Relaxed structures from a DFT study of SiH3Br adsorbed on Si-terminated TaSi2(10-12)

They can include metastable forms and reference structures, such as a clean host or a free molecule. Learned potentials proposed many of the starting structures, and made any amorphous part.

A slab (BrH3Si61Ta27), relaxed in rev-vdW-DF2 with the first 45 atoms held:
92
Lattice="14.3049 0 0 -4.6427 10.6756 0 0 0 25" pbc="T T F"
Si 10.787 1.638 6
Si 6.519 2.264 6.038
Si -0.298 5.197 6
Si 9.74 5.822 6.038
Si 2.923 8.755 6
Si -1.344 9.381 6.038
Si 13.721 0.529 6.488
Si 2.636 4.087 6.488
Si 5.857 7.646 6.488
Ta 8.317 0.564 6.88
Si 4.068 1.101 6.86
Ta 11.538 4.123 6.88
Si 7.289 4.66 6.86
Ta 0.454 7.681 6.88
Si 10.509 8.218 6.86
Ta 0.257 3.004 7.31
Ta 3.478 6.563 7.31
Ta 6.698 10.121 7.31
Ta 1.67 0.107 7.74
Ta 4.891 3.665 7.74
Ta 8.112 7.224 7.74
Si 9.069 3.049 7.759
Si -2.015 6.607 7.759
Si 1.205 10.166 7.759
Si 12.182 1.921 8.132
Si 1.098 5.48 8.132
Si 4.319 9.038 8.132
Si 6.761 2.045 8.581
Si 2.493 2.671 8.62
Si 9.981 5.604 8.581
Si 5.714 6.229 8.62
Si -1.103 9.162 8.581
Si 8.935 9.788 8.62
Si 9.695 0.936 9.069
Si -1.389 4.494 9.069
Si 1.831 8.053 9.069
Si 0.042 1.508 9.442
Si 3.263 5.067 9.442
Si 6.483 8.625 9.442
Ta 4.291 0.971 9.461
Ta 7.512 4.53 9.461
Ta 10.733 8.088 9.461
Ta 10.536 3.411 9.891
Ta -0.548 6.97 9.891
Ta 2.672 10.528 9.891
Ta 11.949 0.514 10.302
Si 5.05 3.442 10.314
Ta 0.863 4.074 10.302
Si 8.266 7 10.312
Ta 4.085 7.631 10.301
Si -2.818 10.558 10.313
Si 8.177 2.328 10.699
Si 11.399 5.884 10.697
Si 0.315 9.443 10.697
Si 2.697 2.454 11.245
Si 12.777 3.084 11.174
Si 1.693 6.643 11.174
Si 4.913 10.201 11.176
Si 5.922 6.016 11.259
Si 9.143 9.576 11.26
Si 5.647 1.361 11.72
Si 8.868 4.918 11.714
Si -2.214 8.476 11.714
Ta 0.287 1.41 12.022
Ta 3.506 4.966 12.019
Ta 6.728 8.527 12.022
Si 10.404 1.924 12.208
Si -0.68 5.484 12.209
Si 2.537 9.044 12.209
Ta 3.323 0.23 12.388
Ta 6.543 3.79 12.396
Ta 9.766 7.347 12.387
Ta 7.914 0.912 12.839
Ta 11.134 4.472 12.839
Ta 0.05 8.032 12.841
Si 12.209 0.263 12.943
Si 1.131 3.819 12.943
Si 4.341 7.378 12.942
Si 4.123 2.671 13.23
Si 7.38 6.233 13.236
Si -3.707 9.784 13.239
Si 12.762 2.643 13.575
Si 8.872 3.31 13.618
Si 1.672 6.195 13.576
Si -2.218 6.872 13.62
Si 4.891 9.748 13.578
Si 1.004 10.43 13.624
H 5.539 6.48 15.847
H 3.45 5.204 15.94
Br 5.942 3.509 16.407
Si 4.783 5.419 16.569
H 4.641 5.746 18.012

A slab (BrH3Si61Ta27), relaxed in rev-vdW-DF2 with the first 45 atoms held:
92
Lattice="14.3049 0 0 -4.6427 10.6756 0 0 0 25" pbc="T T F"
Si 10.787 1.638 6
Si 6.519 2.264 6.038
Si -0.298 5.197 6
Si 9.74 5.822 6.038
Si 2.923 8.755 6
Si -1.344 9.381 6.038
Si 13.721 0.529 6.488
Si 2.636 4.087 6.488
Si 5.857 7.646 6.488
Ta 8.317 0.564 6.88
Si 4.068 1.101 6.86
Ta 11.538 4.123 6.88
Si 7.289 4.66 6.86
Ta 0.454 7.681 6.88
Si 10.509 8.218 6.86
Ta 0.257 3.004 7.31
Ta 3.478 6.563 7.31
Ta 6.698 10.121 7.31
Ta 1.67 0.107 7.74
Ta 4.891 3.665 7.74
Ta 8.112 7.224 7.74
Si 9.069 3.049 7.759
Si -2.015 6.607 7.759
Si 1.205 10.166 7.759
Si 12.182 1.921 8.132
Si 1.098 5.48 8.132
Si 4.319 9.038 8.132
Si 6.761 2.045 8.581
Si 2.493 2.671 8.62
Si 9.981 5.604 8.581
Si 5.714 6.229 8.62
Si -1.103 9.162 8.581
Si 8.935 9.788 8.62
Si 9.695 0.936 9.069
Si -1.389 4.494 9.069
Si 1.831 8.053 9.069
Si 0.042 1.508 9.442
Si 3.263 5.067 9.442
Si 6.483 8.625 9.442
Ta 4.291 0.971 9.461
Ta 7.512 4.53 9.461
Ta 10.733 8.088 9.461
Ta 10.536 3.411 9.891
Ta -0.548 6.97 9.891
Ta 2.672 10.528 9.891
Ta 11.948 0.517 10.302
Si 5.044 3.442 10.307
Ta 0.863 4.077 10.306
Si 8.269 7.002 10.31
Ta 4.086 7.633 10.302
Si -2.818 10.567 10.308
Si 8.179 2.327 10.696
Si 11.402 5.88 10.725
Si 0.317 9.444 10.693
Si 12.772 3.096 11.182
Si 1.694 6.642 11.169
Si 9.148 9.579 11.249
Si 4.916 10.199 11.173
Si 2.705 2.464 11.256
Si 5.925 6.023 11.256
Si 5.647 1.363 11.715
Si 8.885 4.921 11.717
Si -2.205 8.492 11.687
Ta 0.292 1.411 12.016
Ta 3.512 4.972 12.022
Ta 6.733 8.528 12.023
Si 10.413 1.92 12.211
Si -0.68 5.489 12.235
Si 2.542 9.041 12.206
Ta 3.325 0.238 12.383
Ta 6.542 3.793 12.373
Ta 9.766 7.361 12.387
Ta 7.912 0.906 12.836
Ta 0.053 8.04 12.838
Si 12.224 0.236 12.945
Si 1.138 3.824 12.946
Ta 11.143 4.474 12.91
Si 4.354 7.379 12.942
Si 4.149 2.669 13.241
Si 7.387 6.227 13.234
Si -3.709 9.791 13.234
Si 12.77 2.59 13.558
Si 8.826 3.285 13.579
Si 1.691 6.216 13.569
Si -2.224 6.947 13.598
Si 4.89 9.751 13.574
Si 1.001 10.43 13.619
H -0.364 5.384 15.818
Br 10.96 4.744 16.042
H -0.831 3.076 16.559
Si -1.183 4.513 16.701
H -1.144 4.95 18.122

A slab (BrH3Si61Ta27), relaxed in rev-vdW-DF2 with the first 45 atoms held:
92
Lattice="14.3049 0 0 -4.6427 10.6756 0 0 0 25" pbc="T T F"
Si 10.787 1.638 6
Si 6.519 2.264 6.038
Si -0.298 5.197 6
Si 9.74 5.822 6.038
Si 2.923 8.755 6
Si -1.344 9.381 6.038
Si 13.721 0.529 6.488
Si 2.636 4.087 6.488
Si 5.857 7.646 6.488
Ta 8.317 0.564 6.88
Si 4.068 1.101 6.86
Ta 11.538 4.123 6.88
Si 7.289 4.66 6.86
Ta 0.454 7.681 6.88
Si 10.509 8.218 6.86
Ta 0.257 3.004 7.31
Ta 3.478 6.563 7.31
Ta 6.698 10.121 7.31
Ta 1.67 0.107 7.74
Ta 4.891 3.665 7.74
Ta 8.112 7.224 7.74
Si 9.069 3.049 7.759
Si -2.015 6.607 7.759
Si 1.205 10.166 7.759
Si 12.182 1.921 8.132
Si 1.098 5.48 8.132
Si 4.319 9.038 8.132
Si 6.761 2.045 8.581
Si 2.493 2.671 8.62
Si 9.981 5.604 8.581
Si 5.714 6.229 8.62
Si -1.103 9.162 8.581
Si 8.935 9.788 8.62
Si 9.695 0.936 9.069
Si -1.389 4.494 9.069
Si 1.831 8.053 9.069
Si 0.042 1.508 9.442
Si 3.263 5.067 9.442
Si 6.483 8.625 9.442
Ta 4.291 0.971 9.461
Ta 7.512 4.53 9.461
Ta 10.733 8.088 9.461
Ta 10.536 3.411 9.891
Ta -0.548 6.97 9.891
Ta 2.672 10.528 9.891
Ta 11.95 0.515 10.301
Si 5.045 3.442 10.313
Ta 0.865 4.072 10.302
Si 8.267 7 10.313
Ta 4.085 7.63 10.296
Si -2.816 10.559 10.313
Si 8.178 2.325 10.696
Si 11.4 5.885 10.697
Si 0.315 9.443 10.697
Si 12.778 3.084 11.175
Si 1.692 6.643 11.173
Si 4.915 10.198 11.168
Si 2.703 2.46 11.26
Si 5.92 6.018 11.263
Si 9.141 9.575 11.259
Si 5.648 1.36 11.715
Si 8.872 4.917 11.712
Si -2.214 8.477 11.713
Ta 0.288 1.411 12.023
Ta 3.507 4.97 12.019
Ta 6.727 8.527 12.028
Si 10.404 1.926 12.21
Si -0.68 5.485 12.209
Si 2.54 9.042 12.216
Ta 3.325 0.231 12.388
Ta 6.546 3.788 12.385
Ta 9.767 7.347 12.387
Ta 7.914 0.915 12.838
Ta 11.135 4.473 12.84
Ta 0.05 8.033 12.84
Si 12.212 0.266 12.943
Si 1.13 3.821 12.945
Si 4.34 7.385 12.929
Si 4.157 2.671 13.242
Si 7.388 6.223 13.237
Si -3.708 9.785 13.238
Si 12.76 2.642 13.577
Si 8.865 3.314 13.621
Si 1.672 6.197 13.574
Si -2.217 6.872 13.62
Si 4.913 9.779 13.572
Si 1.003 10.434 13.623
H 5.621 6.102 15.845
H 3.319 5.283 16.027
Si 4.367 6.143 16.645
Br 3.615 8.257 16.642
H 4.611 5.748 18.057

A slab (BrH3Si61Ta27), relaxed in rev-vdW-DF2 with the first 45 atoms held:
92
Lattice="14.3049 0 0 -4.6427 10.6756 0 0 0 25" pbc="T T F"
Si 10.787 1.638 6
Si 6.519 2.264 6.038
Si -0.298 5.197 6
Si 9.74 5.822 6.038
Si 2.923 8.755 6
Si -1.344 9.381 6.038
Si 13.721 0.529 6.488
Si 2.636 4.087 6.488
Si 5.857 7.646 6.488
Ta 8.317 0.564 6.88
Si 4.068 1.101 6.86
Ta 11.538 4.123 6.88
Si 7.289 4.66 6.86
Ta 0.454 7.681 6.88
Si 10.509 8.218 6.86
Ta 0.257 3.004 7.31
Ta 3.478 6.563 7.31
Ta 6.698 10.121 7.31
Ta 1.67 0.107 7.74
Ta 4.891 3.665 7.74
Ta 8.112 7.224 7.74
Si 9.069 3.049 7.759
Si -2.015 6.607 7.759
Si 1.205 10.166 7.759
Si 12.182 1.921 8.132
Si 1.098 5.48 8.132
Si 4.319 9.038 8.132
Si 6.761 2.045 8.581
Si 2.493 2.671 8.62
Si 9.981 5.604 8.581
Si 5.714 6.229 8.62
Si -1.103 9.162 8.581
Si 8.935 9.788 8.62
Si 9.695 0.936 9.069
Si -1.389 4.494 9.069
Si 1.831 8.053 9.069
Si 0.042 1.508 9.442
Si 3.263 5.067 9.442
Si 6.483 8.625 9.442
Ta 4.291 0.971 9.461
Ta 7.512 4.53 9.461
Ta 10.733 8.088 9.461
Ta 10.536 3.411 9.891
Ta -0.548 6.97 9.891
Ta 2.672 10.528 9.891
Ta 11.949 0.516 10.302
Si 5.045 3.443 10.307
Ta 0.863 4.077 10.306
Si 8.269 7.002 10.31
Ta 4.086 7.632 10.302
Si -2.817 10.567 10.308
Si 8.179 2.327 10.694
Si 11.401 5.878 10.725
Si 0.316 9.445 10.693
Si 12.772 3.093 11.178
Si 1.694 6.642 11.172
Si 4.917 10.198 11.172
Si 2.705 2.464 11.256
Si 5.926 6.023 11.256
Si 9.148 9.58 11.251
Si 5.647 1.363 11.714
Si 8.886 4.923 11.717
Si -2.204 8.493 11.686
Ta 0.293 1.411 12.016
Ta 3.512 4.972 12.023
Ta 6.734 8.528 12.022
Si 10.416 1.917 12.21
Si -0.68 5.49 12.234
Si 2.542 9.041 12.206
Ta 3.325 0.238 12.383
Ta 6.542 3.793 12.373
Ta 9.766 7.362 12.389
Ta 7.911 0.905 12.834
Ta 0.055 8.04 12.838
Si 12.222 0.247 12.945
Si 1.135 3.826 12.945
Ta 11.144 4.473 12.911
Si 4.355 7.376 12.944
Si 4.149 2.669 13.24
Si 7.385 6.227 13.235
Si -3.707 9.792 13.234
Si 12.802 2.616 13.556
Si 8.828 3.28 13.569
Si 1.682 6.209 13.576
Si -2.219 6.953 13.595
Si 4.888 9.747 13.573
Si 1.001 10.431 13.618
H 10.318 1.89 15.941
Br 11.044 4.873 16.006
H 12.639 2.333 16.654
Si 11.213 2.738 16.772
H 10.775 2.803 18.191

A slab (BrH3Si61Ta27), relaxed in rev-vdW-DF2 with the first 45 atoms held:
92
Lattice="14.3049 0 0 -4.6427 10.6756 0 0 0 25" pbc="T T F"
Si 10.787 1.638 6
Si 6.519 2.264 6.038
Si -0.298 5.197 6
Si 9.74 5.822 6.038
Si 2.923 8.755 6
Si -1.344 9.381 6.038
Si 13.721 0.529 6.488
Si 2.636 4.087 6.488
Si 5.857 7.646 6.488
Ta 8.317 0.564 6.88
Si 4.068 1.101 6.86
Ta 11.538 4.123 6.88
Si 7.289 4.66 6.86
Ta 0.454 7.681 6.88
Si 10.509 8.218 6.86
Ta 0.257 3.004 7.31
Ta 3.478 6.563 7.31
Ta 6.698 10.121 7.31
Ta 1.67 0.107 7.74
Ta 4.891 3.665 7.74
Ta 8.112 7.224 7.74
Si 9.069 3.049 7.759
Si -2.015 6.607 7.759
Si 1.205 10.166 7.759
Si 12.182 1.921 8.132
Si 1.098 5.48 8.132
Si 4.319 9.038 8.132
Si 6.761 2.045 8.581
Si 2.493 2.671 8.62
Si 9.981 5.604 8.581
Si 5.714 6.229 8.62
Si -1.103 9.162 8.581
Si 8.935 9.788 8.62
Si 9.695 0.936 9.069
Si -1.389 4.494 9.069
Si 1.831 8.053 9.069
Si 0.042 1.508 9.442
Si 3.263 5.067 9.442
Si 6.483 8.625 9.442
Ta 4.291 0.971 9.461
Ta 7.512 4.53 9.461
Ta 10.733 8.088 9.461
Ta 10.536 3.411 9.891
Ta -0.548 6.97 9.891
Ta 2.672 10.528 9.891
Ta 11.95 0.514 10.301
Si 5.046 3.442 10.313
Ta 0.865 4.073 10.302
Si 8.268 6.999 10.312
Ta 4.086 7.632 10.302
Si -2.816 10.559 10.312
Si 8.178 2.325 10.698
Si 11.399 5.885 10.698
Si 0.317 9.443 10.698
Si 12.777 3.083 11.175
Si 1.694 6.644 11.173
Si 4.913 10.197 11.165
Si 2.702 2.459 11.259
Si 5.923 6.018 11.26
Si 9.144 9.576 11.259
Si 5.651 1.36 11.715
Si 8.868 4.918 11.717
Si -2.215 8.477 11.714
Ta 0.287 1.41 12.024
Ta 3.509 4.969 12.023
Ta 6.731 8.528 12.019
Si 10.403 1.927 12.207
Si -0.681 5.484 12.21
Si 2.538 9.041 12.208
Ta 3.325 0.23 12.388
Ta 6.544 3.789 12.388
Ta 9.765 7.347 12.387
Ta 7.918 0.912 12.838
Ta 11.133 4.473 12.84
Ta 0.049 8.031 12.84
Si 12.205 0.266 12.944
Si 1.128 3.818 12.943
Si 4.351 7.396 12.938
Si 4.156 2.669 13.24
Si 7.374 6.229 13.243
Si -3.709 9.784 13.239
Si 12.76 2.643 13.577
Si 8.866 3.31 13.622
Si 1.669 6.192 13.572
Si -2.219 6.873 13.62
Si 4.941 9.79 13.576
Si 1.006 10.432 13.623
H 2.797 8.812 15.886
H 3.561 6.505 16.252
Br 5.753 8.601 16.608
Si 3.614 7.909 16.741
H 3.209 7.994 18.168
